Relaxed structures: P21/c MoO2(010) on Pm-3m Fe4N(111)

1 cell of MoO2(010) on 1 of Fe4N(111), with [001] along [10-1]; the film is strained by −2.9% and −5.0% in the plane and +4.6% along its normal. The learned potential PET-MAD placed the film on the substrate, for up to three pairs of terminations. DFT then relaxed up to 6 Å on each side of the interface, with the rest of the substrate held and the rest of the film rigid, and the same atoms of each slab alone.

The interface (24 Fe, 10 Mo, 6 N and 20 O atoms), relaxed in r2SCAN+rVV10:
60
Lattice="5.359 0 0 -2.6795 4.641 0 0 0 40.32" pbc="T T F"
N 0 3.094 7.321
Fe 0 1.547 8.415
Fe 2.679 1.547 8.415
Fe -1.34 3.867 8.415
Fe 1.34 3.867 8.415
N 0 0 9.509
Fe 1.34 0.773 10.603
Fe 4.019 0.773 10.603
Fe 0 3.094 10.603
Fe 2.679 3.094 10.603
N 2.679 1.547 11.697
Fe 0 0 12.791
Fe 2.679 0 12.791
Fe -1.34 2.321 12.791
Fe 1.34 2.321 12.791
N 0 3.094 13.885
Fe 0.013 1.538 14.95
Fe 2.692 1.537 14.955
Fe -1.335 3.864 14.976
Fe 1.353 3.858 14.951
N 5.343 0.007 16.045
Fe 1.32 0.802 17.124
Fe 3.991 0.777 17.144
Fe -0.048 3.112 17.109
Fe 2.644 3.087 17.117
N 2.665 1.552 18.25
Fe 5.272 0.033 19.131
Fe 1.289 2.377 19.207
Fe -1.419 2.532 19.311
Fe -0.243 4.605 19.318
O 0.037 3.057 20.531
O 4.24 0.66 20.627
Mo 0.706 1.283 21.435
Mo 1.854 3.443 21.497
O -1.825 4.107 22.381
O 2.341 1.784 22.451
O -0.316 1.765 23.029
O 0.85 4.122 23.076
Mo 3.41 1.28 24.023
Mo -0.844 3.425 23.963
O 1.731 0.587 24.94
O 2.921 2.92 25.03
O 0.234 2.925 25.51
O 4.398 0.592 25.601
Mo 0.731 1.277 26.491
Mo 1.832 3.437 26.551
O -1.865 4.142 27.513
O 2.281 1.808 27.593
O -0.377 1.808 28.027
O 0.829 4.134 28.139
Mo -0.847 3.441 29.007
Mo 3.383 1.298 29.066
O 1.717 0.598 30.079
O 2.925 2.929 30.132
O 4.311 0.633 30.745
O 0.176 2.953 30.698
Mo 0.686 1.225 31.506
Mo 1.883 3.453 31.568
O -2.305 4.428 32.727
O 1.441 2.225 32.946

The strained slab of P21/c MoO2(010) alone (10 Mo and 20 O atoms), relaxed in r2SCAN+rVV10:
30
Lattice="5.359 0 0 -2.6795 4.641 0 0 0 25.92" pbc="T T F"
O 5.008 0.174 6.703
O 1.029 2.519 6.692
Mo 0.73 1.124 7.974
Mo 1.99 3.478 8.044
O -1.547 3.933 8.619
O 2.502 1.683 8.678
O -0.235 1.68 9.441
O 0.956 4.074 9.491
Mo -0.775 3.357 10.425
Mo 3.449 1.25 10.468
O 1.76 0.551 11.322
O 2.946 2.892 11.425
O 0.282 2.888 11.934
O 4.442 0.564 12.01
Mo 0.775 1.245 12.929
Mo 1.877 3.405 12.988
O 2.326 1.776 14.03
O -1.82 4.11 13.95
O -0.332 1.776 14.465
O 0.874 4.102 14.577
Mo -0.802 3.409 15.445
Mo 3.427 1.266 15.504
O 1.762 0.566 16.516
O 2.97 2.897 16.57
O 0.221 2.921 17.136
O 4.356 0.601 17.183
Mo 0.731 1.193 17.944
Mo 1.928 3.421 18.006
O -2.26 4.396 19.164
O 1.486 2.193 19.384

The interface (24 Fe, 10 Mo, 6 N and 20 O atoms), relaxed in r2SCAN+rVV10:
60
Lattice="5.359 0 0 -2.6795 4.641 0 0 0 38.4" pbc="T T F"
Fe 0 0 6.721
Fe 2.679 0 6.721
Fe -1.34 2.321 6.721
Fe 1.34 2.321 6.721
N 0 3.094 7.815
Fe 0 1.547 8.909
Fe 2.679 1.547 8.909
Fe -1.34 3.867 8.909
Fe 1.34 3.867 8.909
N 0 0 10.003
Fe 1.34 0.773 11.097
Fe 4.019 0.773 11.097
Fe 0 3.094 11.097
Fe 2.679 3.094 11.097
N 2.679 1.547 12.19
Fe 1.334 2.319 13.245
Fe 5.35 0.009 13.275
Fe -1.345 2.333 13.279
Fe -0.003 4.635 13.285
N 0.041 3.061 14.365
Fe 2.738 1.454 15.417
Fe -1.28 3.863 15.418
Fe 0.033 1.499 15.481
Fe 1.411 3.829 15.468
N -2.58 4.571 16.589
Fe 3.03 2.832 17.44
Fe 0.235 2.941 17.536
Fe 1.505 0.656 17.705
Fe 4.167 0.666 17.78
N 2.79 1.453 18.75
O 1.471 3.776 19.056
O -1.158 3.662 19.171
Mo 0.307 2.626 20.228
Mo 2.719 2.655 20.234
O 4.173 1.628 21.217
O 1.51 1.512 21.317
O 0.176 3.84 21.698
O 2.821 3.95 21.838
Mo 4.053 0.394 22.738
Mo 1.623 0.274 22.808
O 0.186 1.357 23.749
O 2.815 1.484 23.839
O 1.466 3.816 24.271
O -1.15 3.69 24.373
Mo 0.29 2.583 25.279
Mo 2.712 2.709 25.338
O 4.153 1.622 26.3
O 1.525 1.506 26.38
O 0.196 3.808 26.815
O 2.814 3.926 26.927
Mo 4.055 0.391 27.795
Mo 1.635 0.297 27.854
O 0.195 1.39 28.866
O 2.818 1.509 28.919
O -1.157 3.801 29.533
O 1.464 3.902 29.485
Mo 0.223 2.595 30.294
Mo 2.751 2.673 30.356
O -1.179 2.147 31.514
O 1.467 2.442 31.733
